Relaxed structures: Fd-3m C(111) on P63/mmc BaAgP(11-20)

12 cells of C(111) on 1 of BaAgP(11-20), with [01-1] along [1-100]; the film is strained by +2.9% and +1.7% in the plane and −0.2% along its normal. The learned potential PET-MAD placed the film on the substrate, for up to three pairs of terminations. DFT then relaxed up to 6 Å on each side of the interface, with the rest of the substrate held and the rest of the film rigid, and the same atoms of each slab alone.

The interface (Ag20Ba20C168H12P20), relaxed in r2SCAN+rVV10:
240
Lattice="7.7661 0 0 0 8.8647 0 0 0 50.4" pbc="T T F"
Ba 3.886 0.001 7.046
Ba 3.882 4.432 7.047
P 6.258 2.217 7.082
P 1.51 6.65 7.084
Ag 0.922 2.215 7.341
Ag 6.843 6.64 7.342
P 2.619 2.22 9.249
P 5.149 6.652 9.247
Ag 5.209 2.216 9.361
Ba 7.764 4.43 9.361
Ag 2.56 6.647 9.363
Ba 0 8.863 9.355
Ba 3.883 0 11.57
Ag 1.294 2.216 11.57
P 6.472 2.216 11.57
Ba 3.883 4.432 11.57
P 1.294 6.649 11.57
Ag 6.472 6.649 11.57
Ba 0 0 13.812
P 2.589 2.216 13.812
Ag 5.177 2.216 13.812
Ba 0 4.432 13.812
Ag 2.589 6.649 13.812
P 5.177 6.649 13.812
Ba 3.883 0 16.054
Ag 1.294 2.216 16.054
P 6.472 2.216 16.054
Ba 3.883 4.432 16.054
P 1.294 6.649 16.054
Ag 6.472 6.649 16.054
Ba 0 0 18.296
P 2.589 2.216 18.296
Ag 5.177 2.216 18.296
Ba 0 4.432 18.296
Ag 2.589 6.649 18.296
P 5.177 6.649 18.296
Ba 3.883 0 20.538
Ag 1.294 2.216 20.538
P 6.472 2.216 20.538
Ba 3.883 4.432 20.538
P 1.294 6.649 20.538
Ag 6.472 6.649 20.538
Ba 7.763 0.003 22.733
Ba 7.759 4.426 22.732
P 2.631 2.22 22.791
Ag 5.177 2.208 22.779
Ag 2.572 6.638 22.778
P 5.116 6.647 22.781
Ag 1.16 2.207 24.815
Ag 6.585 6.637 24.79
P 6.399 2.186 24.996
P 1.334 6.623 24.987
Ba 3.869 4.414 25.146
Ba 3.872 8.834 25.139
Ag 5.196 2.01 27.23
Ba 7.728 4.297 27.16
Ag 2.49 6.438 27.228
Ba 7.724 8.72 27.159
P 2.872 2.854 27.782
P 4.802 7.292 27.791
C 5.136 1.715 29.434
C 7.735 1.732 29.418
C 2.563 1.786 29.402
C 3.775 3.887 29.418
C 2.531 6.146 29.427
C 5.103 6.218 29.407
C 7.701 6.165 29.418
C 3.894 8.315 29.421
C 1.247 3.937 29.514
C 6.409 3.936 29.45
C 1.257 8.37 29.452
C 6.419 8.362 29.512
C 2.555 0.243 29.763
C 7.733 0.257 29.837
C 5.113 4.675 29.77
C 7.697 4.691 29.838
C 5.146 0.24 29.892
C 1.238 2.467 29.912
C 6.436 2.46 29.873
C 2.523 4.674 29.894
C 1.234 6.893 29.87
C 6.43 6.894 29.914
C 3.856 2.445 29.968
C 3.808 6.874 29.971
C 2.562 0.242 31.432
C 5.108 4.676 31.441
C 5.126 0.237 31.469
C 7.717 0.237 31.465
C 1.247 2.449 31.473
C 3.842 2.45 31.488
C 6.427 2.453 31.464
C 2.542 4.671 31.472
C 7.714 4.667 31.467
C 1.242 6.888 31.461
C 3.824 6.885 31.489
C 6.42 6.886 31.474
C 1.256 0.973 31.95
C 3.84 0.974 31.973
C 6.419 0.975 31.964
C 2.541 3.192 31.98
C 5.131 3.194 31.964
C 7.718 3.189 31.965
C 1.245 5.41 31.962
C 3.827 5.41 31.973
C 6.413 5.411 31.951
C 2.536 7.628 31.966
C 5.126 7.625 31.982
C 7.717 7.624 31.965
C 1.245 0.975 33.511
C 3.834 0.975 33.511
C 6.423 0.975 33.511
C 2.54 3.191 33.511
C 5.128 3.191 33.511
C 7.717 3.191 33.511
C 1.245 5.407 33.511
C 3.834 5.407 33.511
C 6.423 5.407 33.511
C 2.54 7.623 33.511
C 5.128 7.623 33.511
C 7.717 7.623 33.511
C 2.54 1.713 34.024
C 5.128 1.713 34.024
C 7.717 1.713 34.024
C 1.245 3.929 34.024
C 3.834 3.929 34.024
C 6.423 3.929 34.024
C 2.54 6.146 34.024
C 5.128 6.146 34.024
C 7.717 6.146 34.024
C 1.245 8.362 34.024
C 3.834 8.362 34.024
C 6.423 8.362 34.024
C 2.54 1.713 35.562
C 5.128 1.713 35.562
C 7.717 1.713 35.562
C 1.245 3.929 35.562
C 3.834 3.929 35.562
C 6.423 3.929 35.562
C 2.54 6.146 35.562
C 5.128 6.146 35.562
C 7.717 6.146 35.562
C 1.245 8.362 35.562
C 3.834 8.362 35.562
C 6.423 8.362 35.562
C 2.54 0.236 36.075
C 5.128 0.236 36.075
C 7.717 0.236 36.075
C 1.245 2.452 36.075
C 3.834 2.452 36.075
C 6.423 2.452 36.075
C 2.54 4.668 36.075
C 5.128 4.668 36.075
C 7.717 4.668 36.075
C 1.245 6.884 36.075
C 3.834 6.884 36.075
C 6.423 6.884 36.075
C 2.54 0.236 37.613
C 5.128 0.236 37.613
C 7.717 0.236 37.613
C 1.245 2.452 37.613
C 3.834 2.452 37.613
C 6.423 2.452 37.613
C 2.54 4.668 37.613
C 5.128 4.668 37.613
C 7.717 4.668 37.613
C 1.245 6.884 37.613
C 3.834 6.884 37.613
C 6.423 6.884 37.613
C 1.245 0.975 38.126
C 3.834 0.975 38.126
C 6.423 0.975 38.126
C 2.54 3.191 38.126
C 5.128 3.191 38.126
C 7.717 3.191 38.126
C 1.245 5.407 38.126
C 3.834 5.407 38.126
C 6.423 5.407 38.126
C 2.54 7.623 38.126
C 5.128 7.623 38.126
C 7.717 7.623 38.126
C 1.245 0.973 39.66
C 3.834 0.973 39.66
C 6.422 0.973 39.66
C 2.539 3.189 39.66
C 5.128 3.189 39.66
C 7.717 3.189 39.66
C 1.245 5.405 39.66
C 3.834 5.405 39.66
C 6.422 5.405 39.66
C 2.539 7.622 39.66
C 5.128 7.622 39.66
C 7.717 7.622 39.66
C 2.539 1.712 40.17
C 5.128 1.712 40.17
C 7.717 1.712 40.17
C 1.245 3.928 40.17
C 3.834 3.928 40.17
C 6.422 3.928 40.17
C 2.539 6.144 40.17
C 5.128 6.144 40.17
C 7.717 6.144 40.17
C 1.245 8.361 40.17
C 3.834 8.361 40.17
C 6.422 8.361 40.17
C 2.538 1.71 41.71
C 5.127 1.71 41.71
C 7.716 1.71 41.71
C 1.244 3.927 41.71
C 3.833 3.927 41.71
C 6.421 3.927 41.71
C 2.538 6.143 41.71
C 5.127 6.143 41.71
C 7.716 6.143 41.71
C 1.244 8.359 41.71
C 3.833 8.359 41.71
C 6.421 8.359 41.71
C 2.538 0.232 42.191
C 5.126 0.232 42.191
C 7.715 0.232 42.191
C 1.243 2.448 42.191
C 3.832 2.448 42.191
C 6.42 2.448 42.191
C 2.538 4.664 42.191
C 5.126 4.664 42.191
C 7.715 4.664 42.191
C 1.243 6.88 42.191
C 3.832 6.88 42.191
C 6.42 6.88 42.191
H 2.538 0.231 43.29
H 5.127 0.231 43.29
H 7.716 0.231 43.29
H 1.244 2.447 43.29
H 3.833 2.447 43.29
H 6.421 2.447 43.29
H 2.538 4.664 43.29
H 5.127 4.664 43.29
H 7.716 4.664 43.29
H 1.244 6.88 43.29
H 3.833 6.88 43.29
H 6.421 6.88 43.29

The strained slab of Fd-3m C(111) alone (C168H12), relaxed in r2SCAN+rVV10:
180
Lattice="7.7661 0 0 0 8.8647 0 0 0 28" pbc="T T F"
C 2.474 1.697 7.191
C 5.06 1.695 7.19
C 7.65 1.696 7.192
C 1.179 3.914 7.189
C 3.767 3.913 7.187
C 6.357 3.911 7.19
C 2.473 6.129 7.19
C 5.06 6.127 7.187
C 7.649 6.127 7.191
C 1.179 8.345 7.189
C 3.765 8.345 7.188
C 6.355 8.342 7.192
C 2.472 0.218 7.461
C 5.061 0.216 7.461
C 7.649 0.216 7.461
C 1.179 2.435 7.462
C 3.767 2.435 7.46
C 6.355 2.432 7.461
C 2.474 4.65 7.46
C 5.062 4.648 7.46
C 7.651 4.648 7.461
C 1.177 6.866 7.46
C 3.767 6.866 7.46
C 6.354 6.863 7.46
C 2.476 0.208 9.134
C 5.063 0.209 9.135
C 7.651 0.208 9.134
C 1.18 2.422 9.136
C 3.77 2.426 9.132
C 6.357 2.426 9.134
C 2.475 4.64 9.132
C 5.062 4.643 9.135
C 7.653 4.64 9.133
C 1.18 6.856 9.135
C 3.768 6.857 9.133
C 6.357 6.857 9.131
C 1.181 0.944 9.621
C 3.769 0.949 9.621
C 6.358 0.948 9.621
C 2.475 3.163 9.621
C 5.063 3.165 9.621
C 7.652 3.163 9.621
C 1.181 5.378 9.621
C 3.767 5.38 9.622
C 6.359 5.379 9.621
C 2.474 7.595 9.622
C 5.063 7.595 9.621
C 7.651 7.595 9.621
C 1.18 0.945 11.173
C 3.768 0.945 11.173
C 6.357 0.945 11.173
C 2.474 3.161 11.173
C 5.063 3.161 11.173
C 7.651 3.161 11.173
C 1.18 5.377 11.173
C 3.768 5.377 11.173
C 6.357 5.377 11.173
C 2.474 7.593 11.173
C 5.063 7.593 11.173
C 7.651 7.593 11.173
C 2.474 1.684 11.686
C 5.063 1.684 11.686
C 7.651 1.684 11.686
C 1.18 3.9 11.686
C 3.768 3.9 11.686
C 6.357 3.9 11.686
C 2.474 6.116 11.686
C 5.063 6.116 11.686
C 7.651 6.116 11.686
C 1.18 8.332 11.686
C 3.768 8.332 11.686
C 6.357 8.332 11.686
C 2.474 1.684 13.224
C 5.063 1.684 13.224
C 7.651 1.684 13.224
C 1.18 3.9 13.224
C 3.768 3.9 13.224
C 6.357 3.9 13.224
C 2.474 6.116 13.224
C 5.063 6.116 13.224
C 7.651 6.116 13.224
C 1.18 8.332 13.224
C 3.768 8.332 13.224
C 6.357 8.332 13.224
C 2.474 0.206 13.736
C 5.063 0.206 13.736
C 7.651 0.206 13.736
C 1.18 2.422 13.736
C 3.768 2.422 13.736
C 6.357 2.422 13.736
C 2.474 4.639 13.736
C 5.063 4.639 13.736
C 7.651 4.639 13.736
C 1.18 6.855 13.736
C 3.768 6.855 13.736
C 6.357 6.855 13.736
C 2.474 0.206 15.274
C 5.063 0.206 15.274
C 7.651 0.206 15.274
C 1.18 2.422 15.274
C 3.768 2.422 15.274
C 6.357 2.422 15.274
C 2.474 4.639 15.274
C 5.063 4.639 15.274
C 7.651 4.639 15.274
C 1.18 6.855 15.274
C 3.768 6.855 15.274
C 6.357 6.855 15.274
C 1.18 0.945 15.787
C 3.768 0.945 15.787
C 6.357 0.945 15.787
C 2.474 3.161 15.787
C 5.063 3.161 15.787
C 7.651 3.161 15.787
C 1.18 5.377 15.787
C 3.768 5.377 15.787
C 6.357 5.377 15.787
C 2.474 7.593 15.787
C 5.063 7.593 15.787
C 7.651 7.593 15.787
C 1.179 0.943 17.321
C 3.768 0.943 17.321
C 6.357 0.943 17.321
C 2.474 3.16 17.321
C 5.063 3.16 17.321
C 7.651 3.16 17.321
C 1.179 5.376 17.321
C 3.768 5.376 17.321
C 6.357 5.376 17.321
C 2.474 7.592 17.321
C 5.063 7.592 17.321
C 7.651 7.592 17.321
C 2.474 1.683 17.831
C 5.063 1.683 17.831
C 7.651 1.683 17.831
C 1.18 3.899 17.831
C 3.768 3.899 17.831
C 6.357 3.899 17.831
C 2.474 6.115 17.831
C 5.063 6.115 17.831
C 7.651 6.115 17.831
C 1.18 8.331 17.831
C 3.768 8.331 17.831
C 6.357 8.331 17.831
C 2.473 1.681 19.371
C 5.062 1.681 19.371
C 7.65 1.681 19.371
C 1.179 3.897 19.371
C 3.767 3.897 19.371
C 6.356 3.897 19.371
C 2.473 6.113 19.371
C 5.062 6.113 19.371
C 7.65 6.113 19.371
C 1.179 8.329 19.371
C 3.767 8.329 19.371
C 6.356 8.329 19.371
C 2.472 0.202 19.853
C 5.061 0.202 19.853
C 7.649 0.202 19.853
C 1.178 2.418 19.853
C 3.766 2.418 19.853
C 6.355 2.418 19.853
C 2.472 4.635 19.853
C 5.061 4.635 19.853
C 7.649 4.635 19.853
C 1.178 6.851 19.853
C 3.766 6.851 19.853
C 6.355 6.851 19.853
H 2.473 0.202 20.952
H 5.061 0.202 20.952
H 7.65 0.202 20.952
H 1.178 2.418 20.952
H 3.767 2.418 20.952
H 6.356 2.418 20.952
H 2.473 4.634 20.952
H 5.061 4.634 20.952
H 7.65 4.634 20.952
H 1.178 6.85 20.952
H 3.767 6.85 20.952
H 6.356 6.85 20.952
